Relaxed structures: bilayer TiNBr

The layers stand free in vacuum.

One layer alone (2 Br, 2 N and 2 Ti atoms), relaxed in r2SCAN+rVV10:
6
Lattice="3.3537 0 0 0 3.9124 0 0 0 29.16" pbc="T T F"
Br 0 1.956 16.018
Ti 1.677 1.956 18.001
N 1.677 0 18.414
N 0 1.956 19.094
Ti 0 0 19.508
Br 1.677 0 21.492
